Relaxed crystal structures

La2MgRuO6 (R-3), relaxed in r2SCAN:
{"group": "R-3", "cell": {"a": 5.667, "c": 13.216}, "sites": [["La", "6c", 0, 0, 0.2521], ["Mg", "3a", 0, 0, 0], ["Ru", "3b", 0, 0, 0.5], ["O", "18f", 0.0034, 0.4265, 0.2484]]}

Ba2ScRuO6 (Fm-3m), relaxed in HSE06:
{"group": "Fm-3m", "cell": {"a": 8.109}, "sites": [["Ba", "8c", 0.25, 0.25, 0.25], ["Sc", "4a", 0, 0, 0], ["Ru", "4b", 0.5, 0.5, 0.5], ["O", "24e", 0.2596, 0, 0]]}

Na2RuTaO6 (P21/c), relaxed in HSE06:
{"group": "P2_1/n", "cell": {"a": 5.392, "b": 5.429, "c": 7.671, "beta": 89.99}, "sites": [["Na", "4e", 0.9977, 0.5216, 0.2499], ["Ta", "2d", 0, 0, 0.5], ["Ru", "2a", 0, 0, 0], ["O", "4e", 0.2837, 0.2108, -0.0293], ["O", "4e", 0.2098, -0.2833, -0.029], ["O", "4e", 0.0573, -0.0101, 0.2468]]}

Na2RuTaO6 (R3), relaxed in r2SCAN:
{"group": "R3", "cell": {"a": 5.261, "c": 15.661}, "sites": [["Na", "3a", 0, 0, 0.36], ["Na", "3a", 0, 0, 0.6441], ["Ta", "3a", 0, 0, 0.1566], ["Ru", "3a", 0, 0, 0.8446], ["O", "9b", 0.3282, 0.0533, 0.2399], ["O", "9b", 0.6797, 0.9614, 0.7655]]}
